Relaxed structures: Fm-3m Pt(111) on P-3m1 Ba5Ta4O15(0001)

4 cells of Pt(111) on 1 of Ba5Ta4O15(0001), with [01-1] along [11-20]; the film is strained by +3.8% and +3.8% in the plane and −4.4% along its normal. The learned potential PET-MAD placed the film on the substrate, for up to three pairs of terminations. DFT then relaxed up to 6 Å on each side of the interface, with the rest of the substrate held and the rest of the film rigid, and the same atoms of each slab alone.

The interface (Ba10O30Pt24Ta8), relaxed in r2SCAN+rVV10:
72
Lattice="5.779 0 0 -2.8895 5.0047 0 0 0 50.4" pbc="T T F"
Ba 0.001 3.341 7.578
O 1.406 0.821 7.89
O 4.361 0.809 7.894
O 2.891 3.374 7.896
Ta 5.777 0.002 8.739
Ba 2.888 1.669 9.907
O -0.001 1.703 10.21
O -1.414 4.154 10.207
O 1.416 4.152 10.21
Ta 0 3.337 11.254
Ba 0 0 12.478
O 2.889 0 12.478
O -1.445 2.502 12.478
O 1.445 2.502 12.478
Ta 2.889 1.668 13.701
O 1.459 0.842 14.73
O 4.32 0.842 14.73
O 2.889 3.32 14.73
Ba 0 3.337 14.975
Ta 0 0 16.179
O 0 1.644 17.035
O -1.466 4.183 17.035
O 1.466 4.183 17.035
Ba 2.889 1.668 17.564
Ba 0 3.337 19.174
O 1.424 0.822 19.703
O 4.355 0.822 19.703
O 2.89 3.361 19.703
Ta 0 0 20.559
Ba 2.889 1.668 21.763
O 0 1.685 22.008
O -1.431 4.162 22.008
O 1.431 4.162 22.008
Ta 0 3.337 23.036
Ba 0 0 24.26
O 2.889 0 24.26
O -1.445 2.502 24.26
O 1.445 2.502 24.26
Ta 2.887 1.667 25.468
O 1.467 0.849 26.524
O 4.309 0.848 26.523
O 2.888 3.309 26.518
Ba -0.005 3.331 26.834
Ta 2.883 4.999 28.002
O -0.009 1.616 28.877
O -1.487 4.18 28.857
O 1.475 4.177 28.859
Ba 2.886 1.666 29.011
Pt -0.037 1.624 31.586
Pt -1.468 4.119 31.599
Pt 1.411 4.13 31.591
Pt 2.837 1.62 31.834
Pt 2.853 4.954 33.805
Pt 1.359 2.478 33.863
Pt 4.335 2.47 33.864
Pt -0.035 4.908 33.869
Pt 1.39 0.783 35.968
Pt 4.293 0.782 35.973
Pt -0.049 3.286 36.012
Pt 2.84 3.293 35.967
Pt -0.052 1.621 38.118
Pt 2.837 1.621 38.118
Pt -1.497 4.123 38.118
Pt 1.393 4.123 38.118
Pt 1.392 2.457 40.265
Pt 4.281 2.457 40.265
Pt -0.053 4.959 40.265
Pt 2.837 4.959 40.265
Pt 1.39 0.792 42.446
Pt 4.28 0.792 42.446
Pt -0.054 3.295 42.446
Pt 2.835 3.295 42.446

The strained slab of Fm-3m Pt(111) alone (Pt24), relaxed in r2SCAN+rVV10:
24
Lattice="5.779 0 0 -2.8895 5.0047 0 0 0 24" pbc="T T F"
Pt -0.113 1.521 6.621
Pt 2.776 1.521 6.621
Pt -1.558 4.023 6.621
Pt 1.331 4.023 6.621
Pt 1.331 2.352 8.805
Pt 4.221 2.352 8.805
Pt -0.113 4.855 8.805
Pt 2.776 4.855 8.805
Pt 1.317 0.691 10.94
Pt 4.206 0.691 10.94
Pt -0.128 3.193 10.94
Pt 2.761 3.193 10.94
Pt -0.13 1.526 13.077
Pt 2.759 1.526 13.077
Pt -1.575 4.029 13.077
Pt 1.315 4.029 13.077
Pt 1.314 2.363 15.224
Pt 4.203 2.363 15.224
Pt -0.131 4.865 15.224
Pt 2.759 4.865 15.224
Pt 1.312 0.698 17.405
Pt 4.202 0.698 17.405
Pt -0.132 3.201 17.405
Pt 2.757 3.201 17.405
